Relaxed point defects in Ca8Al8O19 (Cm)

Each is one defect in a periodic cell, named by the atoms that it adds and removes. Nearby atoms may have rearranged, and its site needn't be the most stable one. Unless it was free, the lattice is the bulk crystal's, which may come from another functional.

One interstitial Ca atom (Al24Ca25O57, charge +2), loosely relaxed in r2SCAN:
106
Lattice="-7.7813 0 7.4476 3.5153 7.2006 7.4614 -3.5153 7.2006 -7.4614" pbc="T T T"
Al -5.55 7.193 -5.145
Ca -3.486 5.096 -3.935
Ca -3.491 9.29 -3.932
Al -5.086 7.191 -2.433
O -1.738 5.618 -2.221
O -1.74 8.771 -2.217
Al -1.83 3.563 -1.957
Al -1.831 10.827 -1.955
O -3.718 3.724 -1.933
O -3.719 10.665 -1.933
O -5.925 5.716 -1.816
O -5.93 8.664 -1.821
Al -9.444 7.198 -1.511
Al -2.023 7.193 -1.53
O -3.775 7.193 -1.098
O -1.863 3.7 -0.084
O -1.864 10.688 -0.084
Ca -0.059 2.047 0.002
Ca -3.731 5.079 0.023
O -8.337 7.196 -0.047
Ca -5.983 7.196 -0.015
O -1.07 7.192 -0.03
Ca -3.726 9.308 0.021
Ca -0.06 12.34 0.002
O -1.721 1.556 1.593
O -5.421 5.743 1.63
Al -8.973 7.193 1.644
O -5.426 8.657 1.63
O -1.721 12.832 1.591
Al -1.51 7.192 1.687
O -3.832 3.42 1.783
Al -5.713 3.559 1.777
Al -1.934 3.554 1.795
O -7.601 3.736 1.772
O -0.066 3.763 1.801
O -9.711 5.623 1.839
O -9.713 8.762 1.843
O -7.601 10.65 1.774
O -0.065 10.623 1.8
Al -5.712 10.811 1.775
Al -1.932 10.838 1.795
O -3.83 10.967 1.784
O -2.206 5.607 1.936
O -2.205 8.778 1.933
Al -5.738 7.198 2.647
O -7.53 7.197 2.692
O -0.031 7.194 2.669
O -5.777 3.753 3.621
Ca -3.757 5.115 3.557
Ca -3.751 9.27 3.557
O -5.775 10.631 3.621
O -2.005 3.44 3.657
Ca -7.802 5.144 3.719
Ca -0.2 5.165 3.748
Ca -7.806 9.246 3.722
Ca -0.198 9.224 3.748
O -2.006 10.949 3.657
Ca -3.982 2.043 3.771
Ca -3.988 12.344 3.77
O -5.669 1.602 5.308
O -1.897 5.616 5.258
Al -5.397 7.192 5.299
Al 2.178 7.193 5.291
O -1.899 8.773 5.254
O -5.67 12.797 5.301
O -7.74 3.483 5.496
Al -2.07 3.643 5.512
Al -5.878 3.727 5.477
O -3.975 3.799 5.514
Al -5.879 10.647 5.476
O -3.977 10.588 5.514
Al -2.069 10.751 5.514
O -7.739 10.905 5.498
O -6.148 5.646 5.614
O 1.462 5.621 5.65
O -6.149 8.736 5.619
O 1.459 8.766 5.647
Al -2.192 7.195 5.934
O -3.926 7.194 6.325
Ca -4.129 2.255 7.233
Ca -4.128 12.138 7.233
Ca -7.722 5.177 7.297
Ca -0.13 5.176 7.303
Ca -7.727 9.211 7.3
Ca -0.128 9.212 7.301
O -5.931 3.583 7.36
O -2.14 3.68 7.374
O -1.251 7.195 7.448
O -2.142 10.703 7.376
O -5.93 10.803 7.357
Ca -4.071 5.226 7.519
Ca -4.073 9.158 7.519
O -5.739 5.646 9.09
O -5.738 8.741 9.094
Al -5.968 3.693 9.235
Al -1.738 7.193 9.152
Al -5.968 10.698 9.233
O -2.473 5.626 9.398
O -2.473 8.761 9.399
Al -6.041 7.193 9.873
O -0.264 7.194 10.145
O -6.022 3.733 11.087
Ca -4.019 5.134 11.067
Ca -4.026 9.252 11.067
O -6.021 10.656 11.086
O -4.14 7.194 13.828

One interstitial Al atom (Al25Ca24O57, charge +1), loosely relaxed in r2SCAN:
106
Lattice="-7.7813 0 7.4476 3.5153 7.2006 7.4614 -3.5153 7.2006 -7.4614" pbc="T T T"
Al -5.541 7.2 -5.129
Ca -3.545 5.13 -3.908
Ca -3.554 9.27 -3.898
O -1.622 5.622 -2.261
Al -5.142 7.201 -2.285
O -1.622 8.776 -2.259
Al -1.832 3.563 -1.989
O -3.712 3.762 -1.965
O -3.712 10.646 -1.965
Al -1.832 10.842 -1.991
O -5.86 5.655 -1.883
O -5.853 8.751 -1.888
Al -1.977 7.199 -1.589
Al -9.512 7.202 -1.528
O -3.7 7.201 -1.233
Ca -7.407 5.231 -0.193
Ca -7.398 9.169 -0.197
O -1.879 3.76 -0.107
O -1.878 10.644 -0.109
Ca -0.12 2.059 -0.002
Ca -3.792 5.227 0.022
O -8.541 7.202 -0.034
O -1.208 7.2 -0.007
Ca -3.794 9.179 0.019
Ca -0.107 12.34 0
O -1.73 1.579 1.597
O -5.497 5.651 1.619
O -5.497 8.751 1.617
O -1.726 12.825 1.591
O -7.595 3.794 1.742
Al -9.038 7.197 1.663
Al -1.495 7.203 1.719
O -7.602 10.602 1.742
O -3.81 3.481 1.769
Al -5.67 3.672 1.759
Al -1.938 3.65 1.774
O -0.041 3.819 1.754
O -0.042 10.579 1.754
Al -5.669 10.735 1.758
Al -1.937 10.753 1.773
O -3.809 10.922 1.768
O -9.773 5.626 1.893
O -9.786 8.761 1.896
O -2.2 5.63 2.017
O -2.203 8.774 2.016
Al -5.793 7.202 2.402
O -7.574 7.202 2.661
O -0.002 7.204 2.739
O -1.989 3.463 3.629
O -5.754 3.654 3.585
Ca -3.826 5.128 3.63
Ca -3.826 9.275 3.629
O -5.757 10.748 3.585
O -1.988 10.944 3.629
Ca -3.962 2.036 3.687
Ca -7.697 5.131 3.708
Ca -7.693 9.27 3.712
Ca -3.967 12.368 3.687
Ca -0.3 5.142 3.783
Ca -0.307 9.261 3.79
O -5.694 1.558 5.219
O -5.696 12.844 5.221
O -2.059 5.621 5.31
Al -5.532 7.2 5.334
O -2.06 8.78 5.313
O -5.995 5.483 5.416
Al 2.113 7.204 5.38
O -5.994 8.917 5.414
O -7.736 3.425 5.475
Al -2.074 3.492 5.483
Al -5.832 3.556 5.464
O -3.951 3.639 5.505
Al -5.833 10.848 5.463
O -3.95 10.765 5.502
Al -2.073 10.924 5.482
O -7.737 10.977 5.474
O 1.4 5.62 5.665
O 1.399 8.783 5.679
Al -2.28 7.2 6.02
O -4.033 7.203 6.66
Ca -7.726 5.19 7.142
Ca -7.73 9.211 7.139
Ca -0.157 5.125 7.326
Ca -0.163 9.28 7.328
O -2.087 10.789 7.35
O -5.894 3.504 7.358
O -2.089 3.62 7.35
Ca -3.946 4.973 7.419
O -1.174 7.2 7.399
Ca -3.933 9.432 7.41
O -5.89 10.892 7.353
Al -5.656 7.213 7.822
O -5.471 5.932 9.078
Al -1.729 7.198 9.077
O -5.506 8.525 9.07
Al -5.978 3.446 9.206
Al -5.972 10.913 9.204
O -2.427 5.608 9.291
O -2.432 8.786 9.289
O -0.275 7.201 10.095
Al -6.016 7.219 10.225
O -6.018 3.775 11.036
Ca -3.985 5.125 10.962
Ca -3.972 9.281 10.969
O -6.017 10.617 11.04
O -4.197 7.201 13.844

One interstitial Al atom (Al25Ca24O57, charge +3), loosely relaxed in r2SCAN:
106
Lattice="-7.7813 0 7.4476 3.5153 7.2006 7.4614 -3.5153 7.2006 -7.4614" pbc="T T T"
Al -5.547 7.195 -5.122
Ca -3.472 5.082 -3.95
Ca -3.466 9.307 -3.959
Al -5.044 7.209 -2.372
O -1.71 5.607 -2.218
O -1.709 8.781 -2.219
Al -1.827 3.593 -1.939
O -3.733 3.706 -1.922
O -3.732 10.675 -1.922
Al -1.828 10.792 -1.94
O -6.015 5.946 -1.559
Al -9.356 7.192 -1.477
Al -1.982 7.194 -1.53
O -5.985 8.495 -1.549
O -3.718 7.192 -1.128
Al -6.156 7.202 -0.174
O -1.874 3.717 -0.072
O -1.876 10.673 -0.072
Ca -0.043 2.056 0.013
Ca -3.831 5.092 -0.009
O -8.11 7.195 -0.03
O -1.045 7.193 -0.021
Ca -3.83 9.292 -0.005
Ca -0.047 12.331 0.012
O -5.719 5.944 1.123
O -5.72 8.448 1.135
O -1.715 1.555 1.609
Al -8.912 7.188 1.646
O -1.712 12.83 1.621
Al -1.541 7.192 1.681
Al -5.732 3.322 1.78
O -3.863 3.433 1.795
O -7.589 3.648 1.791
Al -1.944 3.609 1.803
O -0.07 3.78 1.806
O -9.669 5.617 1.786
O -9.674 8.756 1.788
O -0.069 10.612 1.804
O -7.594 10.744 1.796
Al -1.943 10.784 1.803
O -3.861 10.956 1.797
Al -5.732 11.065 1.783
O -2.266 5.612 1.933
O -2.265 8.774 1.926
Al -5.84 7.19 2.402
O -0.068 7.19 2.675
O -7.569 7.191 2.811
O -5.753 3.754 3.596
Ca -3.767 5.11 3.577
Ca -3.773 9.275 3.564
O -5.755 10.632 3.597
O -2.009 3.425 3.688
Ca -7.783 5.105 3.725
Ca -0.156 5.17 3.747
Ca -0.146 9.216 3.734
Ca -7.786 9.281 3.72
O -2.005 10.953 3.69
Ca -3.933 2.038 3.84
Ca -3.921 12.351 3.848
O -1.871 5.649 5.2
Al -5.425 7.193 5.204
O -1.862 8.718 5.187
Al 2.21 7.193 5.327
O -5.63 1.611 5.351
O -5.627 12.772 5.351
O -7.726 3.48 5.507
Al -5.861 3.698 5.479
O -3.948 3.811 5.524
Al -2.051 3.819 5.531
Al -2.046 10.528 5.523
O -3.942 10.566 5.519
Al -5.86 10.684 5.478
O -7.727 10.908 5.507
O -6.122 5.64 5.57
O -6.125 8.744 5.568
O 1.498 5.618 5.666
O 1.505 8.772 5.661
Al -2.176 7.188 5.928
O -3.927 7.194 6.205
Ca -4.064 2.315 7.325
Ca -7.724 5.184 7.281
Ca -0.051 5.198 7.335
Ca -7.724 9.204 7.284
Ca -0.038 9.184 7.34
Ca -4.055 12.073 7.311
O -5.92 3.621 7.364
O -2.139 3.856 7.384
O -2.135 10.528 7.376
O -5.917 10.765 7.36
Ca -4.151 5.289 7.487
O -1.265 7.194 7.458
Ca -4.158 9.097 7.492
O -5.771 5.664 9.095
O -5.772 8.728 9.106
Al -5.964 3.739 9.235
Al -1.714 7.194 9.173
Al -5.963 10.671 9.232
O -2.5 5.683 9.463
O -2.499 8.707 9.463
Al -6.078 7.192 9.884
O -0.256 7.195 10.175
O -6.024 3.735 11.093
Ca -4.05 5.15 11.121
Ca -4.055 9.239 11.117
O -6.023 10.659 11.093
O -4.069 7.191 13.84

One interstitial Al atom (Al25Ca24O57, charge -1), relaxed in r2SCAN:
106
Lattice="-7.7813 0 7.4476 3.5153 7.2006 7.4614 -3.5153 7.2006 -7.4614" pbc="T T T"
Al -5.637 7.201 -5.184
Ca -3.607 5.135 -3.945
Ca -3.606 9.268 -3.95
O -1.591 5.642 -2.254
Al -5.134 7.201 -2.308
O -1.592 8.761 -2.255
Al -1.823 3.655 -1.995
O -3.702 3.819 -1.975
O -3.702 10.581 -1.976
Al -1.823 10.745 -1.995
O -5.849 5.659 -1.907
O -5.853 8.743 -1.911
Al -9.552 7.201 -1.583
Al -1.949 7.202 -1.565
O -3.679 7.202 -1.232
Ca -7.387 5.257 -0.202
Ca -7.389 9.146 -0.204
O -1.866 3.813 -0.114
O -8.583 7.201 -0.097
O -1.867 10.588 -0.114
Ca -0.161 2.082 -0.025
Ca -3.834 5.23 0.01
O -1.101 7.203 -0.002
Ca -3.832 9.174 0.009
Ca -0.166 12.323 -0.026
O -5.575 5.671 1.521
O -5.574 8.732 1.518
O -1.749 1.586 1.589
Al -9.124 7.203 1.587
O -1.755 12.814 1.589
O -3.803 3.549 1.746
O -7.623 3.822 1.737
Al -1.482 7.202 1.719
O -7.62 10.581 1.736
O -3.803 10.852 1.747
Al -5.664 3.69 1.752
Al -1.955 3.728 1.767
O -0.051 3.853 1.756
O -9.871 5.645 1.833
O -9.868 8.763 1.83
O -0.051 10.555 1.756
Al -5.664 10.709 1.753
Al -1.956 10.679 1.768
O -2.226 5.662 2.017
O -2.22 8.744 2.02
Al -5.858 7.202 2.371
O -7.668 7.201 2.545
O -0.033 7.2 2.776
Ca -4.013 2.044 3.605
O -1.993 3.493 3.619
O -5.759 3.718 3.578
O -5.759 10.682 3.579
O -1.993 10.913 3.62
Ca -4.014 12.359 3.604
Ca -7.647 5.193 3.713
Ca -3.826 5.231 3.719
Ca -7.648 9.21 3.713
Ca -3.823 9.171 3.72
Ca -0.279 5.135 3.841
Ca -0.279 9.268 3.838
O -5.739 1.562 5.167
O -5.74 12.841 5.165
Al -5.391 7.201 5.29
Al -5.844 3.572 5.446
O -6.048 5.488 5.426
O -1.989 5.535 5.436
Al 2.088 7.201 5.382
O -6.045 8.915 5.435
O -1.99 8.867 5.433
Al -5.843 10.831 5.448
O -7.742 3.437 5.465
Al -2.08 3.5 5.475
O -3.968 3.618 5.491
O -3.968 10.786 5.492
Al -2.081 10.902 5.475
O -7.741 10.964 5.466
O 1.408 5.597 5.667
O 1.408 8.806 5.662
Al -2.423 7.201 6.047
Ca -7.628 5.219 7.162
Ca -7.627 9.184 7.167
O -5.903 3.496 7.347
O -2.097 3.577 7.34
Ca -0.188 5.123 7.31
O -1.019 7.203 7.328
Ca -0.187 9.28 7.309
O -2.097 10.824 7.341
O -5.905 10.912 7.348
Ca -3.916 4.933 7.392
Ca -3.92 9.469 7.394
O -3.456 7.201 7.704
Al -5.28 7.197 7.886
Al -1.892 7.202 8.897
O -5.526 5.869 9.133
O -5.524 8.522 9.132
Al -5.987 3.447 9.203
Al -5.989 10.967 9.204
O -2.323 5.498 9.33
O -2.326 8.905 9.33
O -0.358 7.203 10.025
Al -6.056 7.197 10.223
Ca -3.988 5.091 10.943
Ca -3.99 9.311 10.942
O -6.027 3.719 11.037
O -6.028 10.686 11.036
O -4.222 7.202 13.849

One interstitial Al atom (Al25Ca24O57, charge -3), loosely relaxed in r2SCAN:
106
Lattice="-7.7813 0 7.4476 3.5153 7.2006 7.4614 -3.5153 7.2006 -7.4614" pbc="T T T"
Al -5.652 7.189 -5.013
Ca -3.597 5.201 -4.006
Ca -3.595 9.207 -3.891
Al -5.193 7.183 -2.284
Al -2.169 7.229 -2.325
O -3.663 3.886 -1.962
Al -1.773 3.667 -1.919
O -5.928 5.637 -1.858
O -3.754 10.657 -1.95
Al -1.846 10.79 -1.942
O -5.894 8.759 -1.844
O -1.801 8.934 -1.789
O -1.373 5.601 -1.691
Al -9.558 7.189 -1.647
O -3.698 7.14 -1.261
Ca -7.451 5.235 -0.162
O -1.871 3.548 -0.053
O -8.697 7.204 -0.132
Ca -7.398 9.124 -0.111
Ca -3.685 9.161 -0.107
O -1.875 10.878 -0.078
Ca -0.125 1.931 0.013
Ca -3.707 5.231 -0.009
Ca -0.083 12.408 -0.031
O -0.206 7.162 0.179
O -5.349 8.72 1.547
O -5.366 5.66 1.607
Al -9.167 7.191 1.621
Al -1.258 7.207 1.641
O -1.709 12.881 1.645
O -1.765 1.514 1.655
O -2.079 8.758 1.727
O -3.823 3.432 1.773
Al -1.972 3.449 1.794
Al -5.675 3.714 1.761
O -7.584 3.85 1.759
O -9.806 5.58 1.761
O -2.064 5.648 1.777
O -9.86 8.77 1.798
O -7.59 10.498 1.8
Al -5.671 10.625 1.761
O -0.065 10.672 1.795
Al -1.952 10.889 1.753
O -3.816 10.964 1.755
O -0.093 3.636 1.878
O -7.548 7.211 2.211
Al -5.798 7.21 2.393
O 0.016 7.217 2.889
Ca -3.698 5.234 3.543
Ca -3.672 9.184 3.538
O -2.055 3.472 3.641
O -5.78 3.813 3.647
Ca -7.718 5.283 3.624
O -5.74 10.579 3.616
O -2 10.921 3.614
Ca -3.997 2.049 3.704
O -9.502 3.665 3.653
Ca -4.019 12.333 3.699
Ca -0.209 5.101 3.769
Ca -0.161 9.325 3.778
Ca -7.72 9.037 3.85
O -5.725 1.562 5.135
O -5.737 12.815 5.145
Al 2.117 7.199 5.163
Al -5.067 7.26 5.24
O -1.885 5.529 5.358
O -1.826 8.914 5.378
O -7.698 3.411 5.532
Al -5.847 3.506 5.504
Al -2.121 3.588 5.527
O -4.013 3.736 5.531
O 1.414 5.618 5.526
O 1.415 8.783 5.538
Al -5.81 10.735 5.486
O -3.953 10.701 5.507
O -7.708 10.916 5.5
Al -2.082 10.875 5.51
Al -2.377 7.218 5.794
O -5.908 8.804 5.769
O -6.144 5.799 5.878
Al -7.604 6.89 5.861
O -3.913 7.186 6.765
Ca -0.255 5.17 7.229
Ca -0.242 9.24 7.212
Ca -7.743 9.377 7.323
O -5.897 3.403 7.383
O -2.161 3.646 7.387
O -1.251 7.211 7.359
O -2.112 10.781 7.373
O -5.892 10.952 7.354
Ca -4.101 9.286 7.5
Ca -7.699 4.909 7.559
Ca -4.123 5.11 7.551
Al -1.838 7.21 9.026
O -5.789 5.549 9.191
O -5.741 8.834 9.197
Al -5.966 10.877 9.221
Al -5.947 3.422 9.278
O -2.538 5.632 9.357
O -2.49 8.82 9.351
Al -6.034 7.194 9.833
O -0.393 7.19 10.067
Ca -4.047 5.02 10.988
Ca -4.059 9.335 10.972
O -6.014 3.565 11.114
O -4.243 7.194 13.719

One interstitial Al atom (Al25Ca24O57, charge +2, atomic moments summing to 0.5 μB), loosely relaxed in r2SCAN:
106
Lattice="-7.7813 0 7.4476 3.5153 7.2006 7.4614 -3.5153 7.2006 -7.4614" pbc="T T T"
Al -5.548 7.201 -5.11
Ca -3.548 5.135 -3.883
Ca -3.552 9.266 -3.879
Al -5.127 7.201 -2.259
O -1.646 5.612 -2.241
O -1.646 8.79 -2.24
Al -1.837 3.553 -1.989
O -3.715 3.741 -1.963
O -3.715 10.664 -1.962
Al -1.837 10.849 -1.989
O -5.846 5.648 -1.875
O -5.843 8.756 -1.878
Al -1.96 7.201 -1.569
Al -9.504 7.202 -1.546
O -3.685 7.201 -1.192
Ca -7.395 5.239 -0.194
Ca -7.392 9.163 -0.196
O -1.88 3.721 -0.106
O -1.88 10.683 -0.107
Ca -0.118 2.023 -0.005
Ca -3.785 5.202 0.01
O -8.553 7.202 -0.036
O -1.1 7.201 -0.023
Ca -3.786 9.202 0.009
Ca -0.114 12.379 -0.005
O -1.734 1.573 1.603
O -5.472 5.654 1.606
O -5.471 8.748 1.606
O -1.733 12.83 1.601
Al -9.032 7.2 1.667
Al -1.482 7.202 1.693
O -3.816 3.466 1.78
Al -1.934 3.6 1.771
Al -5.673 3.682 1.777
O -7.594 3.806 1.755
O -0.041 3.785 1.76
O -7.596 10.594 1.756
O -0.041 10.617 1.76
Al -5.673 10.723 1.777
Al -1.934 10.804 1.771
O -3.815 10.938 1.78
O -9.775 5.644 1.92
O -9.78 8.754 1.921
O -2.186 5.626 1.97
O -2.186 8.778 1.969
Al -5.802 7.202 2.344
O -7.559 7.202 2.661
O -0.005 7.202 2.724
O -1.991 3.464 3.631
O -5.761 3.73 3.622
Ca -3.767 5.097 3.584
Ca -3.767 9.306 3.584
O -5.762 10.672 3.623
O -1.991 10.941 3.631
Ca -3.968 2.034 3.699
Ca -7.714 5.144 3.744
Ca -7.712 9.257 3.746
Ca -3.97 12.37 3.699
Ca -0.295 5.142 3.777
Ca -0.297 9.261 3.779
Al -5.422 7.2 5.128
O -5.691 1.565 5.209
O -5.692 12.838 5.21
O -2.076 5.631 5.299
Al 2.108 7.202 5.329
O -2.076 8.77 5.3
O -7.73 3.442 5.491
Al -5.831 3.55 5.49
Al -2.074 3.495 5.489
O -3.956 3.655 5.511
O -3.956 10.749 5.509
Al -5.831 10.855 5.49
Al -2.073 10.915 5.488
O -7.73 10.961 5.491
O -6.03 5.6 5.577
O 1.4 5.627 5.642
O -6.031 8.799 5.58
O 1.398 8.776 5.646
Al -2.296 7.201 6.014
O -4.088 7.201 6.627
Ca -7.753 5.136 7.218
Ca -7.756 9.267 7.217
Ca -0.162 5.145 7.325
Ca -0.165 9.259 7.325
O -5.887 3.464 7.362
O -2.085 3.627 7.36
Ca -3.931 4.953 7.431
O -1.239 7.2 7.421
Ca -3.926 9.45 7.428
O -2.084 10.778 7.359
O -5.886 10.938 7.36
Al -5.604 7.207 7.685
O -5.554 5.917 8.919
O -5.563 8.501 8.918
Al -1.752 7.201 9.113
Al -5.974 3.419 9.209
Al -5.972 10.971 9.208
O -2.447 5.605 9.337
O -2.448 8.796 9.334
Al -6.026 7.206 10.111
O -0.283 7.201 10.105
O -6.008 3.786 11.033
Ca -3.986 5.108 10.989
Ca -3.981 9.295 10.991
O -6.008 10.613 11.034
O -4.197 7.201 13.784

One interstitial Al atom (Al25Ca24O57, charge -2, atomic moments summing to 0.3 μB), relaxed in r2SCAN:
106
Lattice="-7.7813 0 7.4476 3.5153 7.2006 7.4614 -3.5153 7.2006 -7.4614" pbc="T T T"
Al -5.636 7.201 -5.17
Ca -3.6 9.294 -3.952
Ca -3.601 5.109 -3.949
O -1.626 5.639 -2.293
Al -5.151 7.201 -2.329
O -1.625 8.764 -2.292
Al -1.82 3.621 -1.987
O -3.701 3.798 -1.976
O -3.701 10.603 -1.977
Al -1.82 10.781 -1.987
O -5.863 5.648 -1.94
O -5.864 8.755 -1.943
Al -9.578 7.201 -1.635
Al -1.978 7.202 -1.612
O -3.704 7.202 -1.247
Ca -7.429 5.248 -0.244
Ca -7.429 9.156 -0.244
O -1.863 3.842 -0.109
O -8.598 7.201 -0.108
O -1.135 7.202 -0.055
O -1.863 10.56 -0.109
Ca -0.159 2.079 -0.024
Ca -3.844 5.23 -0.007
Ca -3.842 9.173 -0.007
Ca -0.162 12.324 -0.024
O -5.593 5.67 1.499
O -5.592 8.732 1.499
O -1.757 1.591 1.604
Al -9.122 7.202 1.578
O -1.76 12.811 1.603
O -3.799 3.571 1.745
Al -5.667 3.704 1.747
O -7.62 3.814 1.729
Al -1.515 7.202 1.663
O -7.619 10.59 1.729
Al -5.667 10.698 1.747
O -3.799 10.83 1.745
Al -1.955 3.765 1.767
O -0.054 3.874 1.76
O -9.855 5.627 1.832
O -9.854 8.779 1.83
O -0.053 10.532 1.76
Al -1.955 10.639 1.768
O -2.263 5.676 1.988
O -2.26 8.729 1.989
Al -5.862 7.201 2.355
O -7.672 7.202 2.56
O -0.057 7.2 2.644
Ca -4.004 2.067 3.608
O -1.987 3.531 3.617
O -5.752 3.729 3.579
O -5.752 10.672 3.579
O -1.987 10.873 3.617
Ca -4.004 12.335 3.607
Ca -7.674 5.167 3.694
Ca -3.83 5.255 3.711
Ca -3.829 9.147 3.711
Ca -7.675 9.237 3.693
Ca -0.248 5.184 3.845
Ca -0.247 9.218 3.844
O -5.679 1.621 5.255
Al -5.391 7.201 5.319
O -5.679 12.783 5.252
Al -5.843 3.597 5.449
O -6.084 5.516 5.409
O -1.962 5.56 5.438
Al 2.082 7.201 5.364
O -1.963 8.843 5.437
O -6.085 8.886 5.411
Al -5.843 10.806 5.449
O -7.735 3.45 5.47
Al -2.073 3.533 5.469
O -3.959 3.674 5.488
O -3.959 10.729 5.489
Al -2.074 10.869 5.47
O -7.735 10.953 5.47
O 1.456 5.567 5.744
O 1.457 8.835 5.742
Al -2.408 7.202 6.08
Ca -7.636 5.234 7.158
Ca -7.636 9.169 7.159
O -2.095 3.57 7.327
Ca -0.185 5.129 7.344
Ca -0.184 9.275 7.343
O -2.096 10.832 7.328
O -5.902 3.551 7.354
Ca -3.903 4.944 7.415
O -1.021 7.202 7.367
Ca -3.905 9.458 7.416
O -5.902 10.853 7.354
O -3.457 7.201 7.744
Al -5.282 7.2 7.933
Al -1.908 7.202 8.945
Al -5.981 3.497 9.208
O -5.529 5.866 9.159
O -5.528 8.532 9.159
Al -5.982 10.912 9.208
O -2.277 5.457 9.297
O -2.279 8.946 9.297
O -0.358 7.202 10.066
Al -6.071 7.2 10.275
O -6.029 3.75 11.042
Ca -3.943 5.152 10.953
Ca -3.944 9.251 10.953
O -6.029 10.654 11.042
O -4.225 7.201 13.879

One interstitial O atom (Al24Ca24O58, charge +2), loosely relaxed in r2SCAN:
106
Lattice="-7.7813 0 7.4476 3.5153 7.2006 7.4614 -3.5153 7.2006 -7.4614" pbc="T T T"
Al -5.562 7.22 -5.106
Ca -3.577 5.164 -3.874
Ca -3.543 9.299 -3.894
O -1.669 5.634 -2.273
Al -5.121 7.236 -2.216
O -1.619 8.794 -2.21
Al -1.81 3.633 -1.989
O -3.681 3.763 -1.971
O -3.678 10.691 -1.957
Al -1.804 10.786 -1.99
O -5.811 5.652 -1.86
O -5.814 8.814 -1.843
Al -1.943 7.208 -1.551
Al -9.404 7.231 -1.519
O -3.669 7.227 -1.139
Ca -7.429 5.139 -0.292
Ca -7.414 9.322 -0.241
O -1.871 3.769 -0.101
O -0.994 7.192 -0.056
O -1.857 10.711 -0.107
Ca -0.114 2.052 0.022
Ca -3.801 5.189 -0.009
O -8.387 7.238 -0.013
Ca -3.803 9.269 -0.005
Ca -0.131 12.408 -0.048
O -1.781 1.585 1.592
O -5.466 5.66 1.643
Al -1.481 7.235 1.64
Al -9.061 7.257 1.631
O -1.726 12.856 1.601
O -5.392 8.725 1.663
O -7.545 10.578 1.749
O -3.823 3.486 1.792
Al -5.68 3.616 1.783
Al -1.947 3.637 1.786
O -7.603 3.801 1.767
O -0.084 3.751 1.786
O -0.011 10.635 1.755
Al -1.933 10.807 1.772
Al -5.684 10.917 1.771
O -3.816 10.995 1.77
O -9.826 5.715 1.851
Al -6.074 7.209 1.877
O -9.8 8.792 1.876
O -2.218 8.795 1.926
O -2.233 5.689 1.956
O 0.043 7.248 2.575
O -7.6 7.216 2.663
O -1.995 3.523 3.64
O -5.744 3.787 3.648
Ca -3.758 5.167 3.635
Ca -3.813 9.3 3.596
O -5.735 10.769 3.606
O -1.978 10.931 3.621
Ca -3.893 2.076 3.725
Ca -0.152 5.181 3.718
Ca -7.675 9.28 3.735
Ca -0.165 9.256 3.731
Ca -3.914 12.378 3.74
Ca -7.64 5.213 3.828
O -5.607 1.6 5.226
O -1.857 5.656 5.241
O -1.868 8.809 5.248
Al 2.188 7.265 5.285
O -5.592 12.83 5.317
O -6.028 8.814 5.395
O -7.702 3.504 5.503
Al -5.807 3.566 5.508
Al -2.027 3.641 5.495
O -3.94 3.795 5.522
O -3.924 10.662 5.507
Al -5.818 10.825 5.467
Al -2.027 10.801 5.48
O -7.699 10.973 5.498
O 1.49 5.688 5.575
O 1.477 8.824 5.615
O -6.099 5.779 5.674
Al -2.128 7.23 5.947
Al -5.579 7.352 6.215
O -3.837 7.232 6.335
Ca -7.706 9.285 7.239
O -5.88 3.431 7.332
Ca -7.681 5.129 7.315
Ca -0.09 5.196 7.275
Ca -0.096 9.273 7.302
O -2.09 3.737 7.364
O -1.172 7.237 7.444
O -2.088 10.74 7.365
O -5.864 10.886 7.374
Ca -4.038 5.151 7.48
Ca -3.961 9.317 7.476
O -5.841 7.891 7.952
O -5.759 5.411 9.051
Al -1.742 7.236 9.122
Al -5.947 3.55 9.213
Al -5.965 11.12 9.213
O -2.513 5.676 9.337
O -2.485 8.817 9.36
Al -6.072 7.042 9.476
O -0.296 7.217 10.148
Ca -4.077 5.162 11
O -5.137 7.327 10.976
O -5.974 10.67 11.01
O -5.992 3.696 11.078
Ca -3.971 9.318 11.078
O -4.113 7.246 13.755
